Relaxed structures: Fm-3m LiI(110) on R-3c Al2O3(0001)

4 cells of LiI(110) on 5 of Al2O3(0001), with [1-10] along [10-10]; the film is strained by −0.6% and −2.6% in the plane and +1.0% along its normal. The learned potential PET-MAD placed the film on the substrate, for up to three pairs of terminations. DFT then relaxed up to 6 Å on each side of the interface, with the rest of the substrate held and the rest of the film rigid, and the same atoms of each slab alone.

The interface (80 Al, 36 I, 36 Li and 120 O atoms), relaxed in r2SCAN+rVV10:
272
Lattice="0 8.2256 0 -11.8726 -4.1128 0 0 0 50.4" pbc="T T F"
Al -7.123 -1.37 7.46
Al -9.498 2.742 7.46
Al -4.748 2.742 7.46
Al 0.001 2.742 7.46
Al -2.374 6.855 7.46
O -11.069 -2.845 7.653
O -8.802 -1.332 7.652
O -4.053 -1.332 7.652
O -10.998 0.062 7.653
O -6.249 0.062 7.653
O -1.5 0.062 7.653
O -8.694 1.268 7.653
O -3.945 1.268 7.653
O -11.176 2.781 7.652
O -6.427 2.781 7.652
O -1.678 2.781 7.652
O -8.623 4.175 7.653
O -3.874 4.175 7.653
O -6.32 5.381 7.653
O -1.571 5.381 7.653
Al -9.498 -2.743 8.536
Al -7.123 1.37 8.536
Al -2.374 1.37 8.536
Al -4.749 5.483 8.536
Al 0 5.483 8.536
Al -9.498 0 8.799
Al -4.749 0 8.799
Al 0 0 8.799
Al -7.123 4.112 8.799
Al -2.374 4.112 8.799
O -8.02 -2.742 9.801
O -10.239 -1.463 9.799
O -5.489 -1.463 9.799
O -7.861 0.089 9.8
O -3.112 0.089 9.8
O -10.395 1.371 9.801
O -5.646 1.371 9.801
O -0.896 1.371 9.801
O -7.864 2.649 9.799
O -3.115 2.649 9.799
O -10.235 4.202 9.8
O -5.486 4.202 9.8
O -0.737 4.202 9.8
O -3.271 5.484 9.801
O -0.74 6.762 9.799
Al -7.123 -1.372 10.675
Al -9.498 2.741 10.675
Al -4.749 2.741 10.675
Al 0 2.741 10.675
Al -2.374 6.854 10.675
Al -9.498 -2.742 11.131
Al -7.124 1.371 11.131
Al -2.375 1.371 11.131
Al -4.749 5.484 11.131
Al 0 5.484 11.131
O -11.145 -2.631 11.977
O -8.578 -1.371 11.977
O -11.145 -0.111 11.977
O -6.396 -0.111 11.977
O -1.647 -0.111 11.977
O -8.771 1.482 11.977
O -4.022 1.482 11.977
O -10.953 2.742 11.977
O -6.203 2.742 11.977
O -1.454 2.742 11.977
O -8.771 4.001 11.977
O -4.022 4.001 11.977
O -6.396 5.595 11.977
O -1.647 5.595 11.977
O -3.829 6.855 11.977
Al -9.498 0 12.815
Al -4.749 0 12.815
Al 0 0 12.815
Al -7.124 4.113 12.815
Al -2.374 4.113 12.815
Al -7.124 -1.371 13.298
Al -9.498 2.742 13.298
Al -4.749 2.742 13.298
Al 0 2.742 13.298
Al -2.374 6.855 13.298
O -10.225 -1.259 14.136
O -5.476 -1.259 14.136
O -8.044 0 14.136
O -3.295 0 14.136
O -10.225 1.26 14.136
O -5.476 1.26 14.136
O -0.727 1.259 14.136
O -7.851 2.853 14.136
O -3.102 2.853 14.136
O -10.418 4.113 14.136
O -5.669 4.113 14.136
O -0.92 4.113 14.136
O -7.851 5.372 14.136
O -3.102 5.372 14.136
O -0.727 6.966 14.136
Al -9.498 -2.742 14.974
Al -7.124 1.371 14.974
Al -2.374 1.371 14.974
Al -4.749 5.484 14.974
Al 0 5.484 14.974
Al -9.498 0 15.456
Al -4.749 0 15.456
Al 0 0 15.456
Al -7.124 4.113 15.456
Al -2.374 4.113 15.456
O -10.953 -2.742 16.294
O -8.771 -1.482 16.294
O -11.145 0.111 16.294
O -6.396 0.111 16.294
O -1.647 0.111 16.294
O -8.578 1.371 16.294
O -3.829 1.371 16.294
O -11.145 2.631 16.294
O -6.396 2.63 16.294
O -1.647 2.631 16.294
O -8.771 4.224 16.294
O -4.022 4.224 16.294
O -6.203 5.484 16.294
O -1.454 5.484 16.294
O -4.022 6.743 16.294
Al -7.124 -1.371 17.133
Al -9.498 2.742 17.133
Al -4.749 2.742 17.133
Al 0 2.742 17.133
Al -2.374 6.855 17.133
Al -9.498 -2.742 17.615
Al -7.124 1.371 17.615
Al -2.374 1.371 17.615
Al -4.749 5.484 17.615
Al 0 5.484 17.615
O -7.851 -2.631 18.453
O -10.418 -1.371 18.453
O -5.669 -1.371 18.453
O -7.851 -0.111 18.453
O -3.102 -0.111 18.453
O -10.225 1.482 18.453
O -5.476 1.482 18.453
O -0.727 1.482 18.453
O -8.044 2.742 18.453
O -3.295 2.742 18.453
O -10.225 4.001 18.453
O -5.476 4.001 18.453
O -0.727 4.001 18.453
O -3.102 5.595 18.453
O -0.92 6.855 18.453
Al -9.518 -0.022 19.316
Al -4.743 -0.006 19.299
Al -0.019 0.023 19.296
Al -7.086 4.118 19.297
Al -2.38 4.12 19.309
Al -9.492 2.738 19.653
Al -7.115 -1.367 19.777
Al -4.741 2.741 19.779
Al -0.023 2.752 19.783
Al -2.376 6.839 19.784
O -11.143 -2.839 20.624
O -8.774 -1.264 20.649
O -4.015 -1.269 20.62
O -10.956 -0.019 20.629
O -6.222 0.018 20.602
O -1.445 0.012 20.601
O -4.006 1.264 20.633
O -6.41 2.843 20.592
O -1.673 2.819 20.625
O -3.849 4.112 20.63
O -6.428 5.373 20.619
O -1.627 5.363 20.597
O -8.774 1.338 20.678
O -11.01 2.817 20.711
O -8.669 4.061 20.706
Al -9.535 -2.709 21.59
Al -7.077 1.366 21.556
Al -2.385 1.367 21.564
Al -4.737 5.488 21.639
Al -0.035 5.435 21.66
Al -4.726 0.003 21.913
Al -0.037 0.037 21.931
Al -7.111 4.124 21.92
Al -2.41 4.089 21.922
Al -9.515 -0.042 21.971
Al -9.555 2.726 22.245
O -5.451 -1.406 22.722
O -7.869 2.68 22.742
O -5.549 4.216 22.733
O -0.826 4.185 22.745
O -0.73 6.812 22.662
O -8.018 -2.777 22.818
O -7.898 0.073 22.808
O -3.135 0.075 22.819
O -10.372 1.298 22.763
O -5.635 1.334 22.766
O -0.897 1.36 22.802
O -10.294 4.219 22.784
O -3.245 5.426 22.771
O -10.231 -1.454 22.872
O -3.134 2.661 22.853
Al -7.062 -1.39 23.261
Al -4.819 2.78 23.302
Al -0.038 2.793 23.329
Al -2.337 6.793 23.251
Li -9.468 -2.978 24.135
Li -2.348 1.334 24.125
Li -7.434 1.445 24.106
I -5.725 2.792 25.792
I -1.571 6.96 25.754
I -6.8 -1.305 25.892
I -0.579 2.786 25.895
Li -4.1 -1.355 26.694
I -9.582 4.766 27.894
I -9.592 0.774 27.991
Li -0.6 0.756 28.183
Li -6.72 4.777 28.242
Li -0.593 4.835 28.203
I -3.694 0.749 28.331
Li -6.735 0.785 28.28
I -3.658 4.801 28.317
Li -9.597 -1.331 29.924
Li -9.62 2.77 30.018
I -6.68 -1.341 30.19
I -6.674 2.792 30.246
I -0.657 2.78 30.194
Li -3.636 6.889 30.237
I -0.666 6.907 30.183
Li -3.695 2.783 30.308
I -9.605 0.728 32.373
Li -6.636 0.728 32.373
I -3.668 0.728 32.373
Li -0.7 0.728 32.373
I -9.605 4.841 32.373
Li -6.636 4.841 32.373
I -3.668 4.841 32.373
Li -0.7 4.841 32.373
Li -9.605 -1.328 34.505
I -6.636 -1.328 34.505
Li -9.605 2.784 34.505
I -6.636 2.784 34.505
Li -3.668 2.784 34.505
I -0.7 2.784 34.505
Li -3.668 6.897 34.505
I -0.7 6.897 34.505
I -9.605 0.728 36.636
Li -6.636 0.728 36.636
I -3.668 0.728 36.636
Li -0.7 0.728 36.636
I -9.605 4.841 36.636
Li -6.636 4.841 36.636
I -3.668 4.841 36.636
Li -0.7 4.841 36.636
Li -9.614 -1.324 38.654
I -6.642 -1.329 38.745
Li -9.614 2.788 38.654
I -6.642 2.784 38.745
Li -3.678 2.788 38.654
I -0.706 2.784 38.745
Li -3.678 6.901 38.654
I -0.706 6.896 38.745
I -9.615 0.731 40.792
I -3.679 0.731 40.792
I -9.615 4.844 40.792
I -3.679 4.844 40.792
Li -6.644 0.734 41.072
Li -0.708 0.734 41.072
Li -6.644 4.847 41.072
Li -0.708 4.847 41.072
Li -9.596 -1.326 42.624
Li -9.596 2.787 42.624
Li -3.659 2.787 42.624
Li -3.659 6.9 42.624
I -6.626 -1.325 43.041
I -6.626 2.788 43.041
I -0.69 2.788 43.041
I -0.69 6.901 43.041

The strained slab of Fm-3m LiI(110) alone (36 I and 36 Li atoms), relaxed in r2SCAN+rVV10:
72
Lattice="0 8.2256 0 -11.8726 -4.1128 0 0 0 30.24" pbc="T T F"
I -6.633 -1.325 6.585
I -6.633 2.788 6.585
I -0.697 2.788 6.585
I -0.697 6.9 6.585
Li -9.604 -1.324 7.001
Li -9.604 2.789 7.001
Li -3.668 2.789 7.001
Li -3.668 6.902 7.001
Li -6.633 0.732 8.556
Li -0.697 0.732 8.556
Li -6.633 4.845 8.556
Li -0.697 4.845 8.556
I -9.601 0.733 8.829
I -3.665 0.733 8.829
I -9.601 4.846 8.829
I -3.665 4.846 8.829
I -6.634 -1.324 10.88
I -6.634 2.789 10.88
I -0.698 2.789 10.88
I -0.698 6.902 10.88
Li -9.602 -1.321 10.964
Li -9.602 2.791 10.964
Li -3.666 2.791 10.964
Li -3.666 6.904 10.964
I -9.602 0.732 12.988
Li -6.633 0.732 12.988
I -3.665 0.732 12.988
Li -0.697 0.732 12.988
I -9.602 4.845 12.988
Li -6.633 4.845 12.988
I -3.665 4.845 12.988
Li -0.697 4.845 12.988
Li -9.602 -1.324 15.119
I -6.633 -1.324 15.119
Li -9.602 2.789 15.119
I -6.633 2.789 15.119
Li -3.665 2.789 15.119
I -0.697 2.789 15.119
Li -3.665 6.902 15.119
I -0.697 6.902 15.119
I -9.602 0.732 17.25
Li -6.633 0.732 17.25
I -3.665 0.732 17.25
Li -0.697 0.732 17.25
I -9.602 4.845 17.25
Li -6.633 4.845 17.25
I -3.665 4.845 17.25
Li -0.697 4.845 17.25
Li -9.611 -1.32 19.269
Li -9.611 2.793 19.269
Li -3.675 2.793 19.269
Li -3.675 6.906 19.269
I -6.639 -1.325 19.359
I -6.639 2.788 19.359
I -0.703 2.788 19.359
I -0.703 6.901 19.359
I -9.612 0.735 21.406
I -3.676 0.735 21.406
I -9.612 4.848 21.406
I -3.676 4.848 21.406
Li -6.641 0.738 21.687
Li -0.705 0.738 21.687
Li -6.641 4.851 21.687
Li -0.705 4.851 21.687
Li -9.593 -1.321 23.239
Li -9.593 2.791 23.239
Li -3.656 2.791 23.239
Li -3.656 6.904 23.239
I -6.623 -1.321 23.655
I -6.623 2.792 23.655
I -0.687 2.792 23.655
I -0.687 6.905 23.655
